Relaxed structures: Zn3Rh on amorphous ZrO2

The learned potential PET-MAD made the oxide and the electrode by melting and quenching. DFT then relaxed the atoms toward forces of 0.1 eV/Å.

A periodic stack of oxide and electrode (O84Rh21Zn61Zr42), relaxed in r2SCAN:
208
Lattice="10.5 0 0 0 10.5 0 0 0 26.5497" pbc="T T T"
Zr 5 6.119 0.002
O 8.828 0.995 0.197
O 6.912 5.415 0.249
Zr 4.18 9.38 0.299
Zr 3.483 2.642 0.396
Zr 1.282 6.157 0.393
Zr 10.261 2.485 1.102
O 8.118 7.78 1.087
Zr 9.468 9.444 1.089
O 3.59 0.588 1.217
Zr 6.893 1.333 1.2
O 0.735 4.371 1.242
O 0.502 7.844 1.209
O 5.36 2.932 1.461
O 0.409 0.478 1.648
O 8.142 3.038 1.663
O 5.304 8.297 1.657
O 5.016 5.663 2.02
O 7.668 10.098 1.973
Zr 6.955 4.651 2.174
O 2.757 2.756 2.346
O 2.284 6.158 2.301
O 2.814 8.879 2.308
Zr 2.156 0.308 2.708
Zr 7.17 8.269 2.841
Zr 4.032 7.241 2.984
O 0.064 2.742 3.143
O 6.02 1.153 3.156
O 7.793 6.243 3.205
O 9.447 8.578 3.182
Zr 1.503 4.304 3.304
Zr 0.936 7.755 3.263
Zr 4.585 2.73 3.547
O 0.134 5.856 3.67
O 6.207 3.971 3.938
O 1.065 9.733 4.088
O 8.832 0.843 4.2
O 5.547 7.702 4.196
O 3.255 1.087 4.287
O 3.386 4.322 4.349
O 2.636 7.431 4.539
O 7.571 9.126 4.823
Zr 6.846 0.723 4.935
Zr 9.021 6.247 4.866
Zr 9.824 2.506 5.097
Zr 9.72 9.723 5.13
O 8.78 4.332 5.154
O 1.076 3.677 5.279
O 5.281 2.188 5.519
O 10.472 7.747 5.479
O 7.801 2.179 6.024
O 7.15 6.256 5.963
O 5.39 10.111 5.99
O 0.049 0.904 6.127
Zr 6.673 4.013 6.093
Zr 3.701 0.792 6.214
Zr 6.058 8.131 6.245
Zr 2.856 4.279 6.357
Zr 2.293 7.759 6.45
O 4.856 4.622 6.782
O 4.238 7.59 6.788
O 1.862 5.888 6.996
O 2.559 9.783 6.964
O 2.9 2.402 7.113
Zn 7.967 1.131 7.814
Zn 7.699 6.357 7.895
Zn 10.366 0.288 8.013
Rh 8.241 9.096 8.231
Zn 10.073 5.075 8.267
Rh 7.92 3.752 8.564
Zn 5.12 5.136 8.721
Zn 2.73 9.94 8.976
Zn 2.541 2.539 9.081
Zn 10.167 2.643 9.065
Zn 6.126 10.021 9.212
Zn 6.177 2.049 9.307
Zn 3.728 7.173 9.594
Zn 1.203 6.579 9.68
Rh 6.288 7.486 9.67
Zn 10.464 9.01 9.651
Rh 9.137 6.868 9.765
Rh 8.673 0.851 10.239
Rh 1.08 0.818 10.269
Rh 3.003 4.757 10.271
Rh 4.128 1.01 10.423
Zn 7.096 5.14 10.411
Zn 5.019 3.461 10.921
Zn 9.928 4.876 11.013
Rh 2.09 8.613 11.017
Zn 8.061 8.983 11.007
Zn 4.714 9.048 11.129
Zn 7.643 2.873 11.403
Zn 6.379 0.582 11.641
Zn 10.16 2.485 11.604
Zn 2.249 2.678 11.649
Zn 5.025 6.307 11.582
Zn 10.412 7.311 11.953
Zn 2.278 6.364 12.117
Zn 7.962 6.611 12.113
Zn 0.13 9.893 12.19
Zn 2.645 0.21 12.362
Zn 8.624 0.628 12.835
Zn 3.69 4.475 12.881
Rh 6.449 4.55 12.91
Rh 0.902 4.411 13.024
Zn 6.392 8.371 13.047
Zn 4.591 2.188 13.052
Zn 3.58 8.216 13.297
Zn 8.885 4.006 13.431
Rh 0.714 1.494 13.601
Rh 4.918 10.304 13.576
Rh 8.853 8.472 13.739
Zn 1.113 8.229 14.015
Zn 6.842 2.272 14.107
Zn 4.989 6.238 14.164
Zn 10.039 6.175 14.338
Zn 2.5 2.965 14.588
Zn 7.491 6.411 14.605
Zn 2.386 5.776 14.663
Zn 2.616 0.093 14.905
Zn 7.281 10.235 14.933
Zn 10.164 10.191 15.001
Zn 9.124 2.011 15.15
Rh 4.842 3.806 15.304
Zn 0.273 3.974 15.437
Zn 4.942 1.236 15.587
Rh 5.776 8.248 15.58
Zn 7.48 4.198 15.789
Rh 3.017 8.026 15.759
Zn 9.363 8.101 16.187
Rh 0.877 1.609 16.36
Zn 4.304 5.937 16.512
Rh 7.088 1.8 16.73
Zn 1.112 6.78 16.685
Rh 9.405 5.637 16.901
Zn 1.285 9.494 16.875
Zn 3.203 2.558 16.956
Zn 7.204 6.857 17.092
Rh 3.6 0.009 17.348
Zn 9.207 0.629 17.328
Zn 6.311 9.992 17.375
Zn 5.65 3.887 17.643
Zn 4.487 8.202 17.798
Zn 10.384 3.357 17.884
Zn 1.611 1.053 18.563
Zn 5.253 1.456 18.636
Zr 10.109 5.991 19.38
O 4.714 7.026 19.402
O 5.277 3.496 19.487
O 10.278 7.946 19.732
O 10.34 3.849 19.94
Zr 6.683 7.239 20.113
O 1.188 0.355 20.346
O 8.258 5.812 20.287
O 1.642 5.894 20.307
O 6.965 9.127 20.28
O 5.075 0.977 20.64
O 8.016 1.973 20.8
Zr 3.159 0.328 21.041
O 2.808 2.458 21.036
Zr 3.481 6.866 20.965
O 2.639 8.731 21.011
Zr 0.453 9.146 21.06
Zr 8.521 3.839 21.284
Zr 4.875 3.059 21.359
Zr 1.485 4.085 21.358
Zr 7.146 0.305 21.531
O 9.145 9.835 21.74
O 3.439 4.909 21.761
O 5.571 7.03 21.761
O 6.594 4.289 21.897
O 10.178 4.893 22.208
O 6.06 1.842 22.733
O 5.688 9.737 22.776
O 2.756 0.366 22.971
O 0.632 8.535 23.131
O 3.471 7.126 23.185
O 8.611 3.18 23.301
O 4.526 3.484 23.535
O 1.601 3.783 23.479
Zr 5.618 7.893 23.662
Zr 9.238 9.323 23.745
O 7.726 0.249 23.812
O 7.736 7.935 23.789
Zr 6.533 3.994 23.906
Zr 3.292 4.996 23.926
O 10.342 0.671 24.201
Zr 5.467 0.674 24.334
Zr 10.058 4.757 24.299
O 8.073 5.379 24.345
O 5.283 5.686 24.446
Zr 2.259 8.177 24.435
Zr 1.812 1.031 24.678
O 4.254 9.219 24.726
Zr 8.704 1.784 24.808
O 1.566 6.189 24.775
O 3.814 1.556 25.23
O 6.744 2.386 25.287
O 9.859 3.259 25.643
O 1.958 9.802 25.626
O 6.021 7.695 25.73
O 9.38 8.796 25.697
Zr 8.078 6.994 25.767
O 9.918 6.029 25.959
O 3.496 4.593 26.121
O 5.857 0.129 26.375
O 1.564 2.157 26.397
O 3.219 7.397 26.363

A periodic stack of oxide and electrode (O84Rh21Zn61Zr42), relaxed in r2SCAN:
208
Lattice="10.5 0 0 0 10.5 0 0 0 26.9435" pbc="T T T"
Zr 2.047 3.358 0.345
Zr 6.758 5.767 0.331
O 5.856 9.858 0.392
Zr 7.136 1.039 0.568
O 2.902 1.429 0.629
Zr 9.27 3.385 0.802
O 0.499 4.673 1.129
O 2.896 6.609 1.231
Zr 8.974 8.786 1.401
O 10.49 7.217 1.541
O 8.448 5.19 1.621
Zr 1.861 8.557 1.581
O 0.085 2.191 1.707
O 7.6 2.797 1.764
O 5.707 5.186 2.041
O 5.577 1.264 2.12
O 0.228 9.712 2.133
O 3.182 3.536 2.185
O 8.257 0.179 2.307
O 3.302 9.879 2.344
Zr 3.641 1.535 2.586
O 7.807 7.798 2.629
Zr 3.564 5.474 2.848
Zr 10.391 5.716 2.949
Zr 10.197 0.895 3.186
Zr 7.188 4.376 3.22
O 2.157 7.869 3.498
O 1.724 1.35 3.604
O 5.858 9.572 3.68
O 1.642 5.224 3.836
O 4.615 6.968 3.805
Zr 6.853 0.871 3.879
O 6.12 2.937 4.097
O 9.102 4.662 4.11
Zr 3.956 8.974 4.131
O 8.685 1.953 4.195
O 10.079 7.102 4.425
Zr 7.052 8.101 4.471
O 4.098 0.973 4.574
O 3.982 4.467 4.763
O 6.904 5.898 4.793
O 8.082 9.826 4.883
O 0.021 0.315 5.282
Zr 2.028 0.957 5.508
Zr 1.337 7.558 5.459
O 2.553 9.436 5.535
Zr 5.042 2.705 5.83
O 0.652 2.837 5.811
Zr 4.934 6.101 5.835
O 5.297 8.175 5.821
Zr 2.065 4.348 5.861
Zr 8.923 5.813 5.92
O 6.573 1.343 6.032
Zr 9.234 2.342 6.114
O 2.92 6.427 6.098
O 8.155 7.68 6.293
O 3.057 2.553 6.368
O 0.447 5.674 6.387
Zr 9.195 9.531 6.576
O 8.551 4.053 6.779
O 5.545 4.366 6.82
O 0.328 8.539 6.836
O 9.147 0.908 7.504
Zn 4.838 8.535 7.732
Zn 5.941 0.494 7.763
Zn 0.794 5.544 8.378
Zn 5.161 4.967 8.625
Zn 2.656 4.005 8.889
Zn 8.331 0.692 9.297
Zn 8.006 7.21 9.313
Zn 4.599 2.185 9.518
Rh 4.38 10.234 9.505
Zn 6.729 9.27 9.563
Rh 5.242 7.149 9.696
Zn 2.268 8.877 9.834
Zn 9.244 5.183 9.946
Zn 2.899 6.365 9.978
Rh 0.131 7.357 9.969
Zn 0.389 0.525 10.472
Zn 10.066 2.853 10.694
Zn 6.769 5.401 10.714
Rh 1.07 4.806 10.816
Rh 4.459 4.282 10.89
Zn 9.013 9.185 10.915
Zn 2.424 2.65 11.045
Zn 6.693 2.897 11.122
Zn 5.742 0.675 11.462
Zn 4.753 8.852 11.569
Zn 2.905 0.112 11.748
Rh 8.611 1.142 11.68
Rh 7.239 7.648 11.838
Rh 0.775 9.174 11.969
Rh 8.523 4.212 12.179
Zn 4.632 6.497 12.172
Zn 9.59 6.624 12.175
Zn 1.714 6.826 12.268
Rh 0.94 1.663 12.71
Zn 4.259 2.449 12.818
Zn 2.889 4.653 12.903
Zn 7.305 9.922 13.043
Zn 5.947 4.49 13.207
Zn 0.479 4.268 13.27
Rh 6.596 1.797 13.589
Rh 3.195 8.377 13.616
Zn 9.742 10.363 13.743
Zn 5.743 8.122 13.842
Zn 9.233 2.473 13.914
Zn 8.433 7.857 14.161
Zn 0.414 8.027 14.154
Zn 1.727 10.319 14.184
Zn 4.694 10.472 14.183
Zn 8.991 5.299 14.457
Zn 2.378 2.377 14.683
Zn 4.221 6.143 14.736
Rh 1.753 6.023 14.88
Rh 6.657 6.168 15.081
Zn 7.286 3.643 15.181
Zn 8.104 0.74 15.439
Zn 4.831 2.309 15.403
Rh 0.26 1.399 15.728
Zn 0.42 4.045 15.908
Zn 2.117 8.397 15.938
Zn 3.154 4.258 16.096
Rh 4.675 8.307 16.145
Zn 7.157 8.694 16.065
Zn 10.117 6.66 16.158
Rh 9.629 9.282 16.175
Rh 3.061 0.244 16.288
Zn 5.636 4.401 16.913
Zn 5.493 10.478 16.963
Zn 9.19 2.746 17.136
Rh 6.759 2.076 17.156
Rh 8.209 5.071 17.203
Zn 1.936 2.291 17.36
Zn 3.017 6.435 17.416
Zn 6.197 6.753 17.479
Zn 0.919 10.319 17.599
Zn 8.106 0.025 17.941
Zn 8.638 7.569 17.913
Zn 4.364 2.013 18.048
Rh 0.899 7.849 18.166
Zn 3.347 9.026 18.227
Zn 10.307 5.484 18.41
Zn 3.345 4.154 18.626
Zn 7.527 3.432 19.087
O 8.056 9.032 19.585
O 0.786 4.893 19.961
O 4.372 9.597 19.952
Zr 10.092 8.624 20.299
Zr 2.26 6.432 20.422
O 3.413 4.67 20.567
O 6.017 3.012 20.653
Zr 6.315 9.233 20.655
O 8.702 3.619 20.79
O 9.934 10.496 21.089
O 1.514 8.423 21.15
O 9.542 6.846 21.297
Zr 4.242 3.159 21.531
O 3.811 7.314 21.54
Zr 10.171 4.8 21.58
Zr 3.115 9.552 21.602
O 6.823 7.569 21.711
O 7.01 0.23 21.809
O 3.155 1.315 21.865
Zr 7.228 3.567 22.188
O 1.429 5.914 22.242
O 5.629 4.917 22.435
O 4.941 9.362 22.481
Zr 8.94 0.291 22.738
Zr 5.218 6.791 22.881
O 8.488 5.052 23.004
Zr 8.513 7.074 23.103
O 5.631 2.425 23.24
O 0.505 3.709 23.221
O 8.336 2.246 23.331
O 9.56 8.883 23.265
O 3.202 3.526 23.475
O 2.086 10.002 23.46
Zr 5.695 0.353 23.63
Zr 2.056 1.591 23.69
O 0.017 1.008 23.946
Zr 2.058 5.214 23.949
O 6.819 7.295 24.248
O 7.403 10.156 24.326
O 2.373 7.421 24.389
Zr 0.798 8.63 24.422
O 4.137 5.764 24.473
O 10.204 6.744 24.456
Zr 9.721 2.85 24.69
O 3.687 1.263 24.809
O 4.994 9.451 25.009
Zr 4.946 3.381 25.076
O 1.188 2.678 25.563
Zr 6.806 8.741 25.807
O 6.463 4.428 25.893
O 9.439 4.509 25.944
O 1.696 5.553 25.97
O 5.756 1.667 26.066
Zr 3.449 6.916 26.154
O 8.7 2.024 26.354
O 0.457 8.402 26.387
Zr 4.155 0.091 26.537
O 3.702 3.986 26.46
Zr 10.301 6.298 26.51
O 5.437 7.141 26.662
O 8.219 7.24 26.778
O 3.009 8.873 26.772
O 8.265 9.856 26.797

A periodic stack of oxide and electrode (O84Rh21Zn61Zr42), relaxed in r2SCAN:
208
Lattice="10.5 0 0 0 10.5 0 0 0 27.2245" pbc="T T T"
Zr 7.482 9.493 0.091
Zr 3.872 3.995 0.186
O 5.574 5.225 0.31
Zr 7.385 2.161 0.355
O 9.196 3.377 0.355
O 1.532 8.101 0.456
O 9.546 9.041 0.744
O 0.636 0.775 0.882
O 2.611 5.437 0.853
O 5.887 0.112 1.171
O 3.104 10.312 1.161
O 8.354 0.638 1.323
O 7.874 5.866 1.377
O 1.025 3.249 1.743
Zr 5.909 6.707 1.7
O 4.466 8.13 1.764
O 0.024 5.715 1.909
Zr 2.366 1.555 2.13
O 7.172 8.373 2.107
O 7.262 3.079 2.199
O 3.785 3.308 2.191
Zr 2.39 8.631 2.19
Zr 9.414 3.779 2.478
Zr 9.853 10.474 2.46
Zr 9.045 7.004 2.672
Zr 1.936 4.862 2.869
Zr 5.586 2.34 3.14
O 10.486 8.435 3.141
Zr 5.431 9.593 3.114
O 2.264 6.862 3.212
O 1.504 10.394 3.154
O 4.11 0.814 3.282
O 9.852 1.987 3.374
O 5.833 6.277 3.593
O 8.584 5.174 3.693
O 6.591 0.672 3.831
O 3.63 8.94 4.091
O 2.177 2.188 4.224
O 0.349 4.319 4.155
O 9.092 10.187 4.345
O 5.376 3.277 4.715
O 2.942 4.961 4.696
O 8.671 7.335 4.759
Zr 2.632 0.148 5.005
O 6.258 8.876 4.957
Zr 2.714 7.079 5.199
Zr 0.319 2.479 5.295
Zr 10.245 8.712 5.341
Zr 6.312 6.851 5.437
Zr 9.454 5.405 5.542
Zr 7.501 10.414 5.567
O 0.566 6.689 5.695
Zr 3.625 3.348 5.841
O 1.79 8.864 5.769
O 0.705 0.617 6.008
O 4.464 6.876 6.103
O 9.226 3.451 6.177
O 3.751 1.213 6.265
O 7.458 5.407 6.348
O 7.121 1.519 6.586
O 1.694 3.307 6.615
O 8.855 9.276 6.704
O 5.015 3.965 7.122
Zr 7.039 3.419 7.163
Zn 0.417 0.589 8.15
Zn 3.773 0.561 8.14
Zn 1.973 3.04 8.521
Zn 8.843 8.354 8.455
Zn 6.011 8.101 8.608
Rh 7.594 6.143 8.695
Zn 5.178 4.94 8.925
Zn 1.83 9.027 8.947
Zn 0.752 5.408 9.09
Zn 3.364 6.952 9.121
Zn 9.122 4.21 9.485
Zn 6.122 0.721 9.715
Zn 4.355 2.599 9.781
Rh 6.874 3.16 9.842
Rh 4.159 9.268 9.762
Zn 8.743 1.367 9.907
Rh 2.182 1.109 10.079
Rh 10.203 9.727 10.095
Rh 2.864 4.723 10.239
Rh 5.491 6.742 10.649
Zn 0.676 3.167 10.693
Zn 0.267 7.348 10.778
Zn 8.16 7.614 10.757
Zn 6.109 9.156 11.317
Zn 7.504 5.194 11.367
Zn 1.943 9.394 11.467
Zn 4.257 0.53 11.567
Zn 5.064 4.337 11.603
Zn 3.196 6.755 11.701
Zn 0.183 1.006 11.894
Rh 9.001 3.116 11.895
Zn 2.892 2.818 12.009
Zn 1.114 5.289 12.014
Rh 8.042 0.216 12.131
Zn 6.566 2.274 12.241
Zn 9.732 8.926 12.494
Rh 9.397 6.127 12.755
Rh 3.971 8.761 12.857
Zn 7.392 8.127 13.143
Rh 2.427 0.672 13.242
Zn 5.374 6.544 13.213
Zn 1.333 7.653 13.304
Rh 0.795 3.252 13.472
Rh 3.368 4.816 13.523
Zn 5.78 10.402 13.607
Zn 9.441 1.496 14.062
Zn 5.936 4.043 14.087
Zn 4.253 2.098 14.291
Zn 8.816 4.021 14.262
Zn 0.828 5.624 14.649
Zn 0.842 9.702 14.626
Rh 7.026 1.84 14.71
Zn 7.476 6.239 14.685
Zn 3.395 7.127 14.756
Rh 9.573 7.923 14.834
Zn 7.999 9.953 14.813
Zn 3.542 9.738 15.191
Zn 1.335 1.566 15.277
Rh 5.791 8.264 15.277
Rh 2.763 3.586 15.859
Zn 4.825 5.316 15.91
Zn 5.762 0.2 16.202
Zn 0.314 3.952 16.348
Rh 7.292 4.291 16.345
Rh 9.843 0.072 16.45
Zn 5.279 2.809 16.528
Zn 9.272 5.914 16.488
Zn 8.803 2.36 16.614
Zn 2.248 5.856 16.784
Zn 0.523 7.846 16.784
Zn 8.398 8.503 17.004
Zn 3.295 1.463 17.13
Zn 4.349 7.318 17.238
Zn 6.819 6.517 17.262
Zn 1.626 10.036 17.396
Zn 0.719 1.89 17.616
Rh 4.065 9.651 17.856
Zn 7.973 0.37 18.091
Zn 6.327 8.788 18.268
Zn 7.059 3.052 18.521
Zn 2.269 7.845 18.497
Zn 5.556 0.978 18.728
O 1.522 6.559 20.01
O 3.911 4.323 20.472
O 4.724 1.193 20.635
O 6.855 3.527 20.648
Zr 4.119 9.614 20.617
O 2.109 9.751 20.684
O 9.709 8.397 20.829
O 0.33 1.554 21.132
O 4.238 7.621 21.061
Zr 3.142 6.036 21.152
O 9.611 4.776 21.289
Zr 4.932 2.977 21.415
Zr 0.133 6.623 21.463
Zr 0.39 10.071 21.474
O 6.069 9.455 21.821
O 6.921 6.407 21.923
Zr 7.843 8.512 21.921
Zr 7.738 4.472 22.072
Zr 0.197 3.182 22.177
O 1.478 4.902 22.342
O 1.641 7.515 22.502
O 8.881 10.162 22.685
O 3.971 5.563 23.033
O 9.274 7.109 23.02
O 3.652 10.075 22.955
O 3.811 2.639 23.141
O 8.964 2.854 23.159
O 6.101 3.938 23.158
O 1.105 10.152 23.352
Zr 5.721 6.508 23.565
O 6.674 1.139 23.712
O 1.368 2.692 23.782
O 7.065 8.344 23.854
Zr 5.49 9.831 23.894
Zr 2.561 0.977 23.975
Zr 2.573 4.469 24.133
O 4.433 7.975 24.184
Zr 2.355 8.299 24.163
Zr 8.654 0.905 24.284
O 7.271 5.882 24.7
Zr 5.638 2.705 24.758
Zr 8.838 7.539 24.935
O 4.402 1.024 24.977
O 2.371 6.372 25.093
O 0.497 7.995 25.331
O 4.18 4.057 25.369
O 8.996 9.526 25.449
O 10.409 1.214 25.602
O 2.395 10.02 25.586
O 7.21 3.476 25.862
O 1.382 4.234 25.996
O 5.666 9.552 26.028
O 7.573 0.849 26.083
O 9.619 5.954 26.14
Zr 0.348 9.742 26.522
O 7.473 7.536 26.639
Zr 7.715 5.308 26.654
Zr 1.108 6.299 26.713
Zr 0.588 2.618 26.942
Zr 4.391 0.335 26.954
O 5.313 2.295 27.101
O 2.696 2.169 27.201

A periodic stack of oxide and electrode (O84Rh21Zn61Zr42), relaxed in r2SCAN:
208
Lattice="10.5 0 0 0 10.5 0 0 0 26.5571" pbc="T T T"
O 8.281 2.847 0.09
Zr 7.365 5.004 0.091
O 7.785 10.303 0.094
Zr 6.484 1.564 0.228
Zr 3.936 5.599 0.35
O 1.917 5.864 0.506
O 10.137 1.12 0.91
O 0.222 3.646 0.982
O 8.136 7.022 1.036
O 3.782 7.592 1.182
O 10.124 8.92 1.296
O 2.337 10.182 1.404
O 3.204 3.93 1.572
O 4.976 1.18 1.66
O 6.042 8.835 1.868
O 5.392 5.705 2.025
O 0.057 6.406 2.028
Zr 9.087 2.689 2.106
O 7.825 4.384 2.058
O 7.386 1.535 2.185
Zr 1.294 4.777 2.218
Zr 0.661 0.004 2.399
Zr 3.726 2.307 2.742
Zr 4.863 7.444 2.885
Zr 9.204 7.7 2.872
Zr 6.418 10.489 3.11
O 1.938 1.513 3.34
O 10.232 3.853 3.416
O 8.25 9.518 3.36
O 9.834 1.309 3.573
Zr 6.681 4.872 3.63
O 2.901 6.844 3.674
O 7.583 6.783 3.811
O 4.97 3.542 3.859
O 0.323 9.118 3.903
O 2.263 3.992 4.104
O 4.738 0.949 4.298
O 5.527 8.871 4.389
Zr 0.638 2.614 4.736
O 5.286 6.173 4.714
O 7.33 3.565 4.946
O 10.323 6.78 4.939
Zr 1.649 7.747 4.939
O 7.213 0.777 4.976
Zr 9.044 10.447 5.137
Zr 3.6 5.072 5.187
Zr 5.805 2.36 5.503
Zr 6.878 7.549 5.715
O 2.677 9.262 5.735
Zr 4.517 9.893 5.915
O 0.112 1.043 5.993
O 8.428 8.739 6.017
O 0.164 3.933 6.186
O 2.385 6.269 6.245
O 4.478 3.77 6.426
Zr 9.702 5.637 6.495
O 7.667 5.915 6.545
O 5.095 1.004 6.944
O 5.479 8.412 6.958
Zn 0.132 1.337 7.998
Zn 1.826 6.039 8.185
Zn 8.368 0.449 8.343
Zn 4.518 3.734 8.4
Zn 8.543 2.933 8.553
Zn 0.541 3.871 8.625
Zn 7.534 5.339 8.595
Zn 9.159 8.471 8.719
Zn 6.034 1.141 8.812
Zn 5.794 8.195 8.891
Rh 9.97 6.128 9.095
Zn 5.294 5.632 9.835
Zn 3.357 7.102 9.81
Zn 2.313 0.001 9.914
Zn 0.932 8.08 9.936
Rh 6.515 3.396 9.99
Rh 2.661 4.438 9.998
Rh 7.33 9.686 10.113
Rh 10.237 10.381 10.087
Zn 1.14 2.152 10.261
Zn 3.913 2.178 10.29
Zn 7.924 7.173 10.505
Zn 4.884 10.068 10.582
Zn 8.851 4.52 10.797
Zn 8.276 1.379 11.001
Rh 5.451 7.675 11.312
Zn 0.752 5.441 11.368
Rh 2.747 8.755 11.555
Zn 4.63 4.256 11.85
Zn 5.805 2.015 12.048
Zn 8.954 9.075 12.007
Zn 6.771 5.438 12.129
Zn 3.205 6.253 12.125
Zn 1.037 0.286 12.232
Zn 2.372 3.207 12.222
Rh 3.691 0.742 12.376
Zn 10.352 2.639 12.63
Rh 9.195 6.343 12.624
Rh 7.892 3.174 12.691
Zn 0.728 7.89 12.777
Rh 6.549 10.209 12.796
Zn 7.072 7.761 13.28
Zn 4.54 8.727 13.5
Zn 8.714 0.667 13.684
Rh 5.048 6.121 13.952
Rh 4.414 3.085 14.083
Zn 2.241 1.818 14.236
Rh 2.136 9.697 14.162
Zn 9.306 4.394 14.292
Zn 2.526 4.793 14.349
Zn 2.768 7.231 14.509
Rh 9.504 8.753 14.544
Zn 6.613 1.729 14.562
Zn 6.674 4.268 14.684
Zn 4.556 0.433 14.751
Zn 0.376 6.314 14.868
Zn 0.285 0.662 15.1
Zn 8.205 6.516 15.093
Zn 6.981 9.63 15.23
Zn 0.672 3.372 15.551
Rh 8.851 2.255 15.715
Zn 6.011 7.228 16.012
Zn 4.642 4.889 16.109
Zn 1.259 8.571 16.156
Rh 3.966 8.641 16.275
Zn 2.65 0.323 16.425
Zn 2.957 2.999 16.351
Rh 5.391 2.469 16.713
Zn 9.184 10.292 16.688
Rh 9.577 5.084 16.791
Zn 9.537 7.68 16.945
Zn 7.416 3.846 17.162
Zn 5.233 10.497 17.365
Zn 7.4 1.176 17.544
Zn 3.16 6.633 17.5
Zn 1.408 4.796 17.677
Rh 7.314 8.933 17.657
Zn 9.943 2.836 17.922
Zn 7.787 6.383 18.076
Zn 3.616 1.72 18.389
Zn 5.211 7.934 18.372
Rh 3.756 4.397 18.466
O 7.339 1.841 19.84
O 0.141 2.517 19.789
O 0.111 9.6 19.773
O 7.17 5.392 19.866
O 2.7 0.871 20.101
Zr 7.306 10.316 20.199
O 4.943 7.594 20.312
O 5.358 10.269 20.294
O 10.264 6.215 20.369
O 2.439 7.66 20.372
O 4.63 3.916 20.52
Zr 6.705 3.526 20.602
Zr 0.534 0.777 20.778
Zr 0.014 4.346 20.848
Zr 3.633 5.978 20.792
Zr 0.489 8.033 20.862
Zr 6.824 6.964 20.964
Zr 3.704 9.452 21.067
O 8.058 8.591 21.186
Zr 3.275 2.513 21.265
O 2.118 4.435 21.331
O 9.137 0.696 21.533
O 8.569 3.879 21.655
O 1.77 9.516 22.03
O 5.354 5.971 22.18
O 1.443 1.933 22.274
O 3.951 0.83 22.483
O 6.314 2.808 22.49
O 6.847 10.383 22.63
O 0.131 4.824 22.845
O 2.866 6.587 22.795
O 7.87 6.647 22.813
O 4.442 8.703 22.83
O 10.361 8.155 22.856
Zr 8.049 1.578 23.039
O 3.519 3.317 23.171
Zr 8.373 8.769 23.282
Zr 2.017 4.87 23.602
Zr 8.71 4.969 23.579
Zr 1.884 8.229 23.824
Zr 5.031 6.903 24.02
Zr 5.189 10.387 23.977
Zr 2.389 1.511 24.107
O 9.164 2.905 24.104
O 8.961 0.012 24.181
Zr 5.29 3.325 24.334
O 6.495 8.467 24.378
O 6.928 4.632 24.526
O 2.928 10.02 24.59
O 6.602 1.52 24.688
O 1.073 6.413 24.676
O 1.55 3.351 24.936
O 4.062 5.068 24.875
O 4.192 1.714 25.079
O 0.676 0.954 25.156
O 3.517 7.596 25.168
O 8.944 8.182 25.393
O 9.239 5.324 25.644
O 1.057 8.693 25.746
Zr 10.308 2.705 25.774
Zr 9.832 10.03 26.01
O 5.913 6.534 26.064
O 5.188 9.871 26.06
Zr 0.051 6.895 26.427
O 5.738 3.576 26.532
Zr 6.989 8.426 26.506
Zr 3.305 9.215 26.529
